Relaxed structures: P63/mmc PdTe(10-10) on Pm-3m TiRe(100)

5 cells of PdTe(10-10) on 12 of TiRe(100), with [1-21-3] along [012]; the film is strained by −0.4% and −2.9% in the plane and +2.1% along its normal. The learned potential PET-MAD placed the film on the substrate, for up to three pairs of terminations. DFT then relaxed up to 6 Å on each side of the interface, with the rest of the substrate held and the rest of the film rigid, and the same atoms of each slab alone.

The interface (40 Pd, 48 Re, 40 Te and 48 Ti atoms), relaxed in r2SCAN+rVV10:
176
Lattice="3.0969 6.1938 0 -15.4845 6.1938 0 0 0 40.32" pbc="T T F"
Ti -6.191 3.098 7.305
Ti -3.094 3.098 7.305
Ti 0.002 3.098 7.305
Ti -15.482 6.195 7.305
Ti -12.385 6.195 7.305
Ti -9.288 6.195 7.305
Ti -6.191 6.195 7.305
Ti -3.094 6.195 7.305
Ti 0.003 6.195 7.305
Ti -12.385 9.292 7.305
Ti -9.288 9.292 7.305
Ti -6.191 9.292 7.305
Re -1.548 1.548 8.668
Re -10.839 4.645 8.668
Re -7.742 4.645 8.668
Re -4.645 4.645 8.668
Re -1.548 4.645 8.668
Re 1.549 4.645 8.668
Re -13.936 7.742 8.668
Re -10.839 7.742 8.668
Re -7.742 7.742 8.668
Re -4.645 7.742 8.668
Re -1.548 7.742 8.668
Re -10.839 10.839 8.668
Ti 0.002 0.004 10.309
Ti -6.192 3.101 10.309
Ti -3.095 3.101 10.309
Ti 0.002 3.101 10.309
Ti -12.386 6.198 10.309
Ti -9.289 6.198 10.309
Ti -6.192 6.198 10.309
Ti -3.095 6.198 10.309
Ti 0.002 6.198 10.309
Ti -12.386 9.294 10.309
Ti -9.289 9.294 10.309
Ti -6.192 9.295 10.309
Re -1.548 1.549 11.835
Re -10.839 4.646 11.835
Re -7.742 4.646 11.835
Re -4.645 4.646 11.835
Re -1.548 4.646 11.835
Re 1.549 4.646 11.835
Re -13.936 7.743 11.835
Re -10.839 7.743 11.835
Re -7.742 7.743 11.835
Re -4.645 7.743 11.835
Re -1.548 7.743 11.835
Re -10.839 10.839 11.835
Ti -12.391 6.205 13.342
Ti -6.192 6.191 13.35
Ti -0.002 6.179 13.348
Ti -6.195 3.088 13.386
Ti -3.095 3.083 13.405
Ti -0.004 3.077 13.403
Ti -9.288 6.199 13.359
Ti -3.103 6.189 13.383
Ti 3.096 6.193 13.41
Ti -12.387 9.31 13.4
Ti -9.29 9.304 13.402
Ti -6.195 9.291 13.394
Re -10.833 4.625 14.943
Re -7.76 4.629 14.931
Re -10.808 7.804 14.93
Re -7.738 7.789 14.949
Re -1.547 1.519 15.001
Re -4.644 4.611 14.954
Re -1.585 4.585 14.955
Re 1.556 4.609 14.98
Re -13.942 7.775 14.972
Re -4.652 7.757 14.957
Re -1.574 7.76 14.95
Re -10.836 10.863 14.995
Ti -0.058 6.137 16.221
Ti -12.337 6.261 16.219
Ti -9.287 6.247 16.34
Ti -6.214 6.177 16.282
Ti -3.131 6.185 16.421
Ti -0.034 2.992 16.504
Ti -6.215 3.079 16.482
Ti -6.184 9.325 16.52
Ti -12.321 9.365 16.497
Ti -3.108 3.093 16.556
Ti -9.277 9.282 16.584
Ti -12.376 12.377 16.557
Re -10.92 4.842 18.023
Re -4.734 4.872 18.023
Re -7.789 4.958 17.964
Re 1.157 4.641 18.099
Re -1.331 4.957 18.081
Re -10.958 7.35 18.13
Re -7.531 7.548 18.056
Re -1.448 7.528 18.093
Re -13.496 7.733 18.084
Re -2.079 0.923 18.243
Re -4.987 7.408 18.165
Re -10.286 11.414 18.238
Te -6.418 3.166 19.301
Pd -3.025 3.231 19.409
Te -12.094 9.894 19.385
Te -0.227 2.322 19.454
Pd -9.201 9.142 19.521
Pd -6.338 9.513 19.579
Te -9.209 6.234 20.026
Te -2.898 5.877 20.065
Pd -6.373 6.004 20.166
Pd 1.909 5.621 20.593
Pd -14.127 6.648 20.6
Pd -0.577 4.438 20.939
Pd -11.607 7.767 20.868
Pd -4.881 2.095 21.075
Pd -4.602 7.834 21.056
Te -12.199 5.115 21.486
Te -7.017 8.17 21.95
Te 0.073 6.818 22.076
Te -13.743 9.322 22.246
Te -5.174 4.476 22.255
Te -15.164 6.213 23.221
Te -10.465 8.487 23.247
Te -8.652 4.907 23.347
Te -1.626 3.747 23.356
Te -3.484 7.559 23.455
Pd -9.885 11.033 24.16
Pd -1.944 1.249 24.503
Pd 0.521 2.491 24.547
Pd -3.817 5.03 24.497
Pd -1.302 6.214 24.541
Pd -8.165 7.323 24.461
Pd -5.766 8.67 24.518
Pd -6.408 3.843 24.574
Pd -12.439 9.964 24.551
Pd -10.678 6.179 24.657
Te -4.128 2.501 25.758
Te 0.827 4.978 25.758
Te -5.986 6.217 25.758
Te -12.799 7.456 25.758
Te -7.844 9.934 25.758
Te -0.721 1.88 26.975
Te -7.535 3.119 26.975
Te -2.58 5.596 26.975
Te -9.393 6.835 26.975
Te -11.251 10.552 26.975
Pd -2.889 3.121 28.207
Pd -9.702 4.36 28.207
Pd -0.421 4.354 28.2
Pd -7.234 5.592 28.2
Pd 2.066 5.598 28.207
Pd -14.047 6.831 28.2
Pd -4.747 6.837 28.207
Pd -11.56 8.076 28.207
Pd -2.279 8.07 28.2
Pd -9.092 9.309 28.2
Te -5.066 4.354 29.374
Te -11.879 5.593 29.374
Te -0.111 6.831 29.374
Te -6.924 8.07 29.374
Te -13.737 9.309 29.374
Te -1.66 3.735 30.751
Te -8.473 4.973 30.751
Te -15.286 6.212 30.751
Te -3.518 7.451 30.751
Te -10.331 8.69 30.751
Pd -1.984 1.248 31.82
Pd 0.524 2.502 31.818
Pd -6.289 3.74 31.818
Pd -3.842 4.964 31.82
Pd -10.655 6.203 31.82
Pd -1.334 6.218 31.818
Pd -8.147 7.457 31.818
Pd -5.7 8.681 31.82
Pd -12.514 9.919 31.82
Pd -10.005 11.173 31.818
Te -4.137 2.494 33.061
Te 0.818 4.972 33.061
Te -5.995 6.21 33.061
Te -12.808 7.449 33.061
Te -7.853 9.927 33.061

The strained slab of P63/mmc PdTe(10-10) alone (40 Pd and 40 Te atoms), relaxed in r2SCAN+rVV10:
80
Lattice="3.0969 6.1938 0 -15.4845 6.1938 0 0 0 26.88" pbc="T T F"
Te -0.743 1.908 6.803
Te -7.556 3.147 6.803
Te -2.602 5.624 6.803
Te -9.415 6.863 6.803
Te -11.273 10.579 6.803
Pd -2.889 3.115 7.995
Pd -9.702 4.354 7.994
Pd -0.455 4.418 7.994
Pd 2.066 5.592 7.994
Pd -7.268 5.656 7.994
Pd -4.747 6.831 7.994
Pd -14.081 6.895 7.994
Pd -11.56 8.07 7.994
Pd -2.313 8.133 7.994
Pd -9.127 9.372 7.994
Te -5.078 4.385 9.045
Te -11.891 5.624 9.045
Te -0.123 6.863 9.045
Te -6.936 8.102 9.045
Te -13.75 9.341 9.045
Te -1.671 3.766 10.452
Te -8.485 5.005 10.452
Te -15.298 6.244 10.452
Te -3.529 7.483 10.452
Te -10.342 8.721 10.452
Pd -1.985 1.281 11.581
Pd 0.502 2.536 11.581
Pd -6.311 3.775 11.581
Pd -3.843 4.997 11.58
Pd -10.656 6.236 11.581
Pd -1.356 6.253 11.581
Pd -8.169 7.492 11.581
Pd -5.701 8.713 11.581
Pd -12.514 9.952 11.581
Pd -10.028 11.208 11.58
Te -4.147 2.528 12.835
Te 0.808 5.006 12.835
Te -6.006 6.245 12.835
Te -12.819 7.483 12.835
Te -7.864 9.961 12.835
Te -0.741 1.908 14.051
Te -7.554 3.147 14.051
Te -2.599 5.624 14.051
Te -9.412 6.863 14.051
Te -11.27 10.579 14.051
Pd -2.909 3.148 15.283
Pd -9.722 4.387 15.283
Pd -0.44 4.381 15.276
Pd -7.254 5.62 15.276
Pd 2.046 5.626 15.283
Pd -14.067 6.859 15.276
Pd -4.767 6.865 15.283
Pd -11.58 8.103 15.283
Pd -2.299 8.097 15.276
Pd -9.112 9.336 15.276
Te -5.085 4.381 16.451
Te -11.898 5.62 16.451
Te -0.13 6.859 16.451
Te -6.943 8.098 16.451
Te -13.756 9.336 16.451
Te -1.679 3.762 17.827
Te -8.492 5.001 17.827
Te -15.306 6.239 17.827
Te -3.538 7.478 17.827
Te -10.351 8.717 17.827
Pd -2.004 1.276 18.896
Pd 0.505 2.529 18.894
Pd -6.308 3.768 18.894
Pd -3.862 4.992 18.896
Pd -10.675 6.231 18.896
Pd -1.353 6.245 18.894
Pd -8.166 7.484 18.894
Pd -5.72 8.708 18.896
Pd -12.533 9.947 18.896
Pd -10.024 11.2 18.894
Te -4.156 2.522 20.137
Te 0.799 4.999 20.137
Te -6.014 6.238 20.137
Te -12.827 7.477 20.137
Te -7.872 9.954 20.137

The interface (40 Pd, 48 Re, 40 Te and 48 Ti atoms), relaxed in r2SCAN+rVV10:
176
Lattice="3.0969 6.1938 0 -15.4845 6.1938 0 0 0 40.32" pbc="T T F"
Re -1.545 1.552 7.223
Re -10.835 4.649 7.223
Re -7.739 4.649 7.223
Re -4.642 4.649 7.223
Re -1.545 4.649 7.223
Re 1.552 4.649 7.223
Re -13.932 7.746 7.223
Re -10.835 7.746 7.223
Re -7.739 7.746 7.223
Re -4.642 7.746 7.223
Re -1.545 7.746 7.223
Re -10.835 10.843 7.223
Ti 0.001 0.002 8.594
Ti -6.193 3.099 8.594
Ti -3.096 3.099 8.594
Ti 0.001 3.099 8.594
Ti -12.386 6.196 8.594
Ti -9.29 6.196 8.594
Ti -6.193 6.196 8.594
Ti -3.096 6.196 8.594
Ti 0.001 6.196 8.594
Ti -12.386 9.293 8.594
Ti -9.29 9.293 8.594
Ti -6.193 9.293 8.594
Re -1.55 1.55 10.135
Re -10.84 4.647 10.135
Re -7.743 4.647 10.135
Re -4.646 4.647 10.135
Re -1.55 4.647 10.135
Re 1.547 4.647 10.135
Re -13.937 7.744 10.135
Re -10.84 7.744 10.135
Re -7.743 7.744 10.135
Re -4.646 7.744 10.135
Re -1.55 7.744 10.135
Re -10.84 10.841 10.135
Ti -0.002 0.002 11.689
Ti -6.195 3.099 11.689
Ti -3.098 3.099 11.689
Ti -0.002 3.099 11.689
Ti -12.389 6.195 11.689
Ti -9.292 6.195 11.689
Ti -6.195 6.195 11.689
Ti -3.098 6.195 11.689
Ti -0.002 6.195 11.689
Ti -12.389 9.292 11.689
Ti -9.292 9.292 11.689
Ti -6.195 9.292 11.689
Re -1.556 1.551 13.22
Re -10.838 4.646 13.227
Re -7.747 4.646 13.237
Re -4.655 4.643 13.225
Re -1.555 4.649 13.231
Re 1.548 4.652 13.215
Re -13.938 7.745 13.227
Re -10.836 7.74 13.219
Re -7.742 7.746 13.226
Re -4.651 7.743 13.239
Re -1.557 7.744 13.225
Re -10.835 10.84 13.224
Ti -0.003 0.011 14.772
Ti -6.205 3.097 14.798
Ti -3.115 3.092 14.783
Ti -0.003 3.104 14.762
Ti -12.386 6.198 14.778
Ti -9.288 6.198 14.781
Ti -6.204 6.192 14.788
Ti -3.108 6.187 14.781
Ti 0 6.203 14.783
Ti -12.389 9.292 14.763
Ti -9.286 9.285 14.778
Ti -6.194 9.292 14.794
Re 1.545 4.667 16.321
Re -10.84 7.746 16.338
Re -10.819 10.85 16.338
Re -1.549 1.554 16.35
Re -10.837 4.647 16.366
Re -7.767 4.64 16.402
Re -4.66 4.631 16.35
Re -1.56 4.649 16.354
Re -13.924 7.746 16.359
Re -4.661 7.739 16.383
Re -1.567 7.727 16.36
Re -7.753 7.755 16.365
Ti -0.01 3.147 17.747
Ti -12.358 9.338 17.729
Ti -6.188 3.043 17.829
Ti -3.16 3.033 17.804
Ti -12.329 6.132 17.848
Ti -9.365 6.236 17.814
Ti -6.191 6.211 17.763
Ti -3.101 6.156 17.806
Ti 0.014 6.224 17.843
Ti 3.087 6.195 17.785
Ti -9.226 9.303 17.822
Ti -6.275 9.329 17.881
Pd -4.765 4.495 19.349
Pd 1.64 4.824 19.334
Pd -10.822 7.77 19.304
Pd -1.58 1.547 19.414
Te -13.961 7.849 19.383
Pd -7.756 7.771 19.412
Pd -1.488 7.792 19.527
Te -1.608 4.57 19.551
Te -7.735 4.793 19.551
Te -4.605 7.596 19.594
Te -10.793 10.604 19.75
Pd -3.22 5.914 21.113
Pd -6.584 9.827 21.085
Te -10.765 6.038 21.235
Pd 0.093 3.531 21.251
Te 0.835 6.232 21.565
Te -4.511 3.51 21.911
Pd -13.193 5.8 22.053
Te -7.012 7.503 22.156
Te -13.378 8.456 22.455
Te -1.475 3.179 23.415
Te -8.435 4.298 23.423
Te -10.056 8.238 23.423
Te -3.303 6.857 23.509
Te -12.207 11.739 23.488
Pd -6.101 3.199 24.349
Pd -8.054 6.901 24.622
Pd 1.208 6.933 24.638
Pd -5.517 8.068 24.648
Pd -9.862 10.666 24.646
Pd 0.63 1.888 24.695
Pd -3.682 4.404 24.702
Pd -10.493 5.623 24.702
Pd -1.192 5.611 24.716
Pd -12.287 9.301 24.728
Te -3.994 1.922 25.862
Te 0.961 4.4 25.862
Te -5.853 5.638 25.862
Te -12.666 6.877 25.862
Te -7.711 9.355 25.862
Te -0.588 1.301 27.078
Te -2.446 5.018 27.078
Te -9.259 6.256 27.078
Te -4.304 8.734 27.078
Te -11.117 9.973 27.078
Pd -2.756 2.542 28.31
Pd -0.287 3.775 28.303
Pd -7.101 5.014 28.303
Pd 2.2 5.019 28.31
Pd -13.914 6.252 28.303
Pd -4.614 6.258 28.31
Pd -11.427 7.497 28.31
Pd -2.146 7.491 28.303
Pd -8.959 8.73 28.303
Pd -6.472 9.975 28.31
Te -4.932 3.775 29.478
Te -11.745 5.014 29.478
Te 0.023 6.253 29.478
Te -6.79 7.491 29.478
Te -13.603 8.73 29.478
Te -1.526 3.156 30.855
Te -8.339 4.394 30.855
Te -3.385 6.872 30.855
Te -10.198 8.111 30.855
Te -12.056 11.827 30.855
Pd 0.658 1.923 31.921
Pd -6.155 3.161 31.921
Pd -3.709 4.386 31.923
Pd -10.522 5.624 31.923
Pd -1.2 5.639 31.921
Pd -8.013 6.878 31.921
Pd 1.246 6.863 31.923
Pd -5.567 8.102 31.923
Pd -12.38 9.341 31.923
Pd -9.871 10.594 31.921
Te -4.003 1.915 33.165
Te 0.952 4.393 33.165
Te -5.861 5.631 33.165
Te -12.674 6.87 33.165
Te -7.719 9.348 33.165
